Relaxed structures from a DFT study of CH3CH2CHC adsorbed on Si-terminated C54-TiSi2(111)

They can include metastable forms and reference structures, such as a clean host or a free molecule. Learned potentials proposed many of the starting structures, and made any amorphous part.

A slab (C4H6Si48Ti24), relaxed in rev-vdW-DF2 with the first 30 atoms held:
82
Lattice="11.8869 0 0 -3.2621 11.4608 0 0 0 25" pbc="T T F"
Si 0.07 2.651 6
Si 6.014 2.651 6
Si 2.945 6.471 6
Si 8.889 6.471 6
Si -0.123 10.292 6
Si 5.82 10.292 6
Si 3.042 1.896 6.934
Si 8.986 1.896 6.934
Si -0.026 5.716 6.934
Si 5.917 5.716 6.934
Si 2.849 9.536 6.934
Si 8.792 9.536 6.934
Ti 5.072 0.384 7.256
Ti 11.016 0.384 7.256
Ti 2.004 4.204 7.256
Ti 7.947 4.204 7.256
Ti -1.065 8.024 7.256
Ti 4.879 8.024 7.256
Ti -0.968 3.448 8.19
Ti 4.975 3.448 8.19
Ti 1.907 7.269 8.19
Ti 7.85 7.269 8.19
Ti -1.162 11.089 8.19
Ti 4.782 11.089 8.19
Si 1.062 1.936 8.512
Si 7.005 1.936 8.512
Si 3.937 5.757 8.512
Si 9.88 5.757 8.512
Si 0.868 9.577 8.512
Si 6.812 9.577 8.512
Si 0.941 5.024 9.449
Si 3.797 8.86 9.45
Si 3.993 1.201 9.454
Si 9.944 1.209 9.459
Si 6.874 5.026 9.455
Si -2.146 8.836 9.464
Si 2.922 3.446 9.725
Si 8.862 3.448 9.733
Si -0.158 7.257 9.716
Si 5.778 7.277 9.703
Si 2.728 11.094 9.73
Si 8.674 11.087 9.734
Si -0.035 2.693 10.541
Si 5.885 2.702 10.517
Si 2.827 6.533 10.54
Si -0.244 10.343 10.536
Si 5.697 10.343 10.537
Si 8.724 6.507 10.64
Ti 1.997 1.176 11.134
Ti 7.939 1.188 11.124
Ti -1.048 4.987 11.098
Ti 4.854 4.999 11.083
Ti 1.795 8.824 11.115
Ti 7.733 8.828 11.118
Ti 4.926 0.439 11.897
Ti 10.883 0.443 11.9
Ti 1.875 4.263 11.889
Ti -1.162 8.092 11.888
Ti 4.73 8.089 11.873
Ti 7.801 4.261 11.957
Si 9.777 2.751 12.239
Si 0.78 6.556 12.235
Si 3.832 2.758 12.255
Si 6.663 6.58 12.328
Si -2.332 10.366 12.269
Si 3.617 10.385 12.261
Si 6.174 2.549 12.852
Si 0.219 2.598 12.905
Si 3.125 6.391 12.896
Si 0.012 10.248 12.896
Si 5.957 10.241 12.895
Si 9.376 6.375 13.014
C 7.745 5.769 13.639
C 7.432 4.741 14.514
H 6.372 4.588 14.761
H 8.306 2.01 14.959
H 9.436 4.247 15.103
C 8.406 4.125 15.482
C 8.136 2.661 15.831
H 7.096 2.518 16.164
H 8.345 4.726 16.412
H 8.797 2.323 16.641

A slab (C4H6Si48Ti24), relaxed in rev-vdW-DF2 with the first 30 atoms held:
82
Lattice="11.8869 0 0 -3.2621 11.4608 0 0 0 25" pbc="T T F"
Si 0.07 2.651 6
Si 6.014 2.651 6
Si 2.945 6.471 6
Si 8.889 6.471 6
Si -0.123 10.292 6
Si 5.82 10.292 6
Si 3.042 1.896 6.934
Si 8.986 1.896 6.934
Si -0.026 5.716 6.934
Si 5.917 5.716 6.934
Si 2.849 9.536 6.934
Si 8.792 9.536 6.934
Ti 5.072 0.384 7.256
Ti 11.016 0.384 7.256
Ti 2.004 4.204 7.256
Ti 7.947 4.204 7.256
Ti -1.065 8.024 7.256
Ti 4.879 8.024 7.256
Ti -0.968 3.448 8.19
Ti 4.975 3.448 8.19
Ti 1.907 7.269 8.19
Ti 7.85 7.269 8.19
Ti -1.162 11.089 8.19
Ti 4.782 11.089 8.19
Si 1.062 1.936 8.512
Si 7.005 1.936 8.512
Si 3.937 5.757 8.512
Si 9.88 5.757 8.512
Si 0.868 9.577 8.512
Si 6.812 9.577 8.512
Si 4.01 1.204 9.45
Si 6.865 5.04 9.449
Si 9.943 1.205 9.454
Si 0.923 5.015 9.464
Si -2.136 8.85 9.459
Si 3.8 8.842 9.454
Si 2.911 3.436 9.717
Si 8.846 3.458 9.701
Si -0.144 7.266 9.734
Si 5.797 7.275 9.729
Si 2.729 11.086 9.724
Si 8.668 11.089 9.733
Si 5.895 2.713 10.54
Si 2.825 6.522 10.536
Si 8.765 6.523 10.536
Si -0.229 10.333 10.541
Si 5.694 10.344 10.522
Si -0.093 2.688 10.642
Ti 2.021 1.167 11.099
Ti 7.922 1.18 11.082
Ti -1.086 5.009 11.116
Ti 4.864 5.003 11.115
Ti 1.803 8.816 11.134
Ti 7.747 8.829 11.126
Ti 4.946 0.442 11.888
Ti 1.906 4.269 11.89
Ti 7.799 4.268 11.871
Ti -1.197 8.083 11.9
Ti 4.733 8.077 11.899
Ti 10.867 0.438 11.957
Si 3.851 2.734 12.235
Si -2.301 10.391 12.24
Si 9.738 2.764 12.317
Si 0.737 6.545 12.269
Si 6.687 6.563 12.259
Si 3.643 10.398 12.252
Si 6.196 2.569 12.895
Si 3.081 6.425 12.897
Si 9.027 6.417 12.893
Si 0.027 10.238 12.905
Si 5.985 10.182 12.858
Si 0.564 2.543 13.017
C 10.81 1.95 13.635
C 10.477 0.919 14.497
H 9.413 0.787 14.74
H 0.576 0.338 15.072
C 11.436 0.291 15.473
H 7.932 10.684 15.61
H -0.238 2.067 16.726
C 11.367 1.009 16.83
H 10.35 0.969 17.248
H 0.163 0.539 17.552

A slab (C4H6Si48Ti24), relaxed in rev-vdW-DF2 with the first 30 atoms held:
82
Lattice="11.8869 0 0 -3.2621 11.4608 0 0 0 25" pbc="T T F"
Si 0.07 2.651 6
Si 6.014 2.651 6
Si 2.945 6.471 6
Si 8.889 6.471 6
Si -0.123 10.292 6
Si 5.82 10.292 6
Si 3.042 1.896 6.934
Si 8.986 1.896 6.934
Si -0.026 5.716 6.934
Si 5.917 5.716 6.934
Si 2.849 9.536 6.934
Si 8.792 9.536 6.934
Ti 5.072 0.384 7.256
Ti 11.016 0.384 7.256
Ti 2.004 4.204 7.256
Ti 7.947 4.204 7.256
Ti -1.065 8.024 7.256
Ti 4.879 8.024 7.256
Ti -0.968 3.448 8.19
Ti 4.975 3.448 8.19
Ti 1.907 7.269 8.19
Ti 7.85 7.269 8.19
Ti -1.162 11.089 8.19
Ti 4.782 11.089 8.19
Si 1.062 1.936 8.512
Si 7.005 1.936 8.512
Si 3.937 5.757 8.512
Si 9.88 5.757 8.512
Si 0.868 9.577 8.512
Si 6.812 9.577 8.512
Si 3.998 1.214 9.448
Si 9.957 1.212 9.469
Si 0.933 5.021 9.461
Si 6.863 5.03 9.452
Si -2.126 8.844 9.456
Si 3.808 8.853 9.452
Si 2.93 3.453 9.73
Si 8.879 3.46 9.747
Si -0.149 7.259 9.73
Si 5.792 7.279 9.723
Si 2.744 11.105 9.748
Si 8.672 11.078 9.73
Si -0.041 2.693 10.539
Si 2.816 6.536 10.533
Si 8.774 6.502 10.538
Si -0.258 10.333 10.531
Si 5.879 2.749 10.6
Si 5.706 10.351 10.566
Ti 2.002 1.19 11.145
Ti -1.063 4.993 11.142
Ti 4.836 5.04 11.061
Ti 1.785 8.823 11.11
Ti 7.755 8.803 11.097
Ti 7.921 1.18 11.247
Ti 4.941 0.446 11.911
Ti 10.883 0.448 11.895
Ti 1.922 4.244 11.905
Ti 7.779 4.237 11.897
Ti -1.2 8.068 11.899
Ti 4.774 8.097 11.909
Si 6.684 6.529 12.244
Si 0.777 6.551 12.249
Si 9.761 2.749 12.304
Si 4.015 2.778 12.284
Si 3.643 10.312 12.258
Si -2.341 10.368 12.268
Si 0.218 2.613 12.893
Si 3.123 6.417 12.889
Si 9.018 6.402 12.896
Si 0.001 10.238 12.889
Si 6.089 10.158 12.922
C 6.757 0.536 13.069
Si 6.361 2.427 13.193
C 6.915 1.04 14.464
H 7.955 1.174 14.807
H 2.836 9.871 15.086
H 4.928 0.633 15.186
C 5.97 0.544 15.543
C 2.986 10.551 15.94
H 4.023 10.426 16.288
H 6.064 1.197 16.427
H 2.313 10.227 16.747

A slab (C4H6Si48Ti24), relaxed in rev-vdW-DF2 with the first 30 atoms held:
82
Lattice="11.8869 0 0 -3.2621 11.4608 0 0 0 25" pbc="T T F"
Si 0.07 2.651 6
Si 6.014 2.651 6
Si 2.945 6.471 6
Si 8.889 6.471 6
Si -0.123 10.292 6
Si 5.82 10.292 6
Si 3.042 1.896 6.934
Si 8.986 1.896 6.934
Si -0.026 5.716 6.934
Si 5.917 5.716 6.934
Si 2.849 9.536 6.934
Si 8.792 9.536 6.934
Ti 5.072 0.384 7.256
Ti 11.016 0.384 7.256
Ti 2.004 4.204 7.256
Ti 7.947 4.204 7.256
Ti -1.065 8.024 7.256
Ti 4.879 8.024 7.256
Ti -0.968 3.448 8.19
Ti 4.975 3.448 8.19
Ti 1.907 7.269 8.19
Ti 7.85 7.269 8.19
Ti -1.162 11.089 8.19
Ti 4.782 11.089 8.19
Si 1.062 1.936 8.512
Si 7.005 1.936 8.512
Si 3.937 5.757 8.512
Si 9.88 5.757 8.512
Si 0.868 9.577 8.512
Si 6.812 9.577 8.512
Si 9.934 1.22 9.449
Si 3.816 8.845 9.45
Si 3.993 1.196 9.464
Si 0.931 5.031 9.458
Si 6.87 5.023 9.454
Si -2.138 8.845 9.454
Si 2.923 3.447 9.733
Si 8.866 3.454 9.729
Si -0.151 7.271 9.738
Si 5.797 7.266 9.724
Si 2.719 11.077 9.717
Si 8.652 11.098 9.699
Si -0.054 2.703 10.536
Si 5.896 2.704 10.536
Si 2.839 6.514 10.541
Si 8.766 6.525 10.522
Si 5.7 10.352 10.54
Si -0.286 10.33 10.642
Ti 1.983 1.189 11.114
Ti 7.933 1.182 11.115
Ti -1.071 5.007 11.127
Ti 4.872 4.997 11.131
Ti 1.825 8.809 11.099
Ti 7.729 8.821 11.083
Ti 10.869 0.446 11.872
Ti 4.976 0.452 11.888
Ti 1.87 4.263 11.9
Ti 7.8 4.256 11.897
Ti 4.75 8.084 11.888
Ti -1.207 8.079 11.965
Si 0.768 6.569 12.243
Si 3.653 10.375 12.241
Si 3.805 2.726 12.266
Si 9.756 2.742 12.258
Si 6.706 6.576 12.254
Si -2.333 10.401 12.301
Si 0.209 2.595 12.893
Si 6.148 2.605 12.896
Si 3.102 6.41 12.903
Si 9.047 6.36 12.858
Si 5.998 10.212 12.895
Si 0.367 10.202 13.021
C -1.264 9.611 13.653
C -1.665 8.648 14.556
H 9.14 8.507 14.685
H 1.167 8.124 14.771
H -0.935 6.916 15.583
C -0.833 8.014 15.644
C 0.638 8.406 15.696
H 0.76 9.489 15.849
H 1.145 7.893 16.526
H -1.319 8.288 16.601

A slab (C4H6Si48Ti24), relaxed in rev-vdW-DF2 with the first 30 atoms held:
82
Lattice="11.8869 0 0 -3.2621 11.4608 0 0 0 25" pbc="T T F"
Si 0.07 2.651 6
Si 6.014 2.651 6
Si 2.945 6.471 6
Si 8.889 6.471 6
Si -0.123 10.292 6
Si 5.82 10.292 6
Si 3.042 1.896 6.934
Si 8.986 1.896 6.934
Si -0.026 5.716 6.934
Si 5.917 5.716 6.934
Si 2.849 9.536 6.934
Si 8.792 9.536 6.934
Ti 5.072 0.384 7.256
Ti 11.016 0.384 7.256
Ti 2.004 4.204 7.256
Ti 7.947 4.204 7.256
Ti -1.065 8.024 7.256
Ti 4.879 8.024 7.256
Ti -0.968 3.448 8.19
Ti 4.975 3.448 8.19
Ti 1.907 7.269 8.19
Ti 7.85 7.269 8.19
Ti -1.162 11.089 8.19
Ti 4.782 11.089 8.19
Si 1.062 1.936 8.512
Si 7.005 1.936 8.512
Si 3.937 5.757 8.512
Si 9.88 5.757 8.512
Si 0.868 9.577 8.512
Si 6.812 9.577 8.512
Si 3.804 8.856 9.45
Si 4.002 1.2 9.461
Si 9.932 1.211 9.45
Si 0.942 5.024 9.455
Si 6.874 5.033 9.453
Si -2.123 8.853 9.467
Si 2.919 3.438 9.728
Si 8.86 3.459 9.723
Si -0.146 7.26 9.732
Si 2.736 11.094 9.731
Si 8.683 11.099 9.742
Si 5.81 7.286 9.753
Si -0.045 2.681 10.538
Si 5.883 2.717 10.533
Si 2.81 6.514 10.519
Si -0.233 10.334 10.54
Si 8.773 6.528 10.566
Si 5.689 10.393 10.6
Ti 2.004 1.172 11.138
Ti 7.904 1.222 11.057
Ti -1.065 4.981 11.098
Ti 4.855 5.004 11.112
Ti 1.808 8.829 11.148
Ti 7.726 8.82 11.232
Ti 4.989 0.422 11.906
Ti 10.851 0.42 11.892
Ti 1.866 4.243 11.897
Ti 7.84 4.274 11.912
Ti -1.2 8.089 11.894
Ti 4.756 8.09 11.935
Si 3.845 2.729 12.244
Si 9.752 2.708 12.243
Si 0.719 6.546 12.27
Si 6.714 6.49 12.275
Si -2.321 10.389 12.295
Si 3.828 10.427 12.272
Si 0.199 2.582 12.896
Si 6.191 2.592 12.888
Si 9.16 6.336 12.921
Si 3.061 6.403 12.866
Si 0.023 10.251 12.895
C 6.554 8.175 13.089
Si 6.184 10.07 13.196
C 6.866 8.705 14.447
H 7.941 8.857 14.637
H 4.073 8.182 14.891
H 6.237 7.125 15.749
C 6.115 8.224 15.681
C 4.633 8.579 15.753
H 4.487 9.671 15.766
H 6.629 8.642 16.562
H 4.176 8.162 16.662
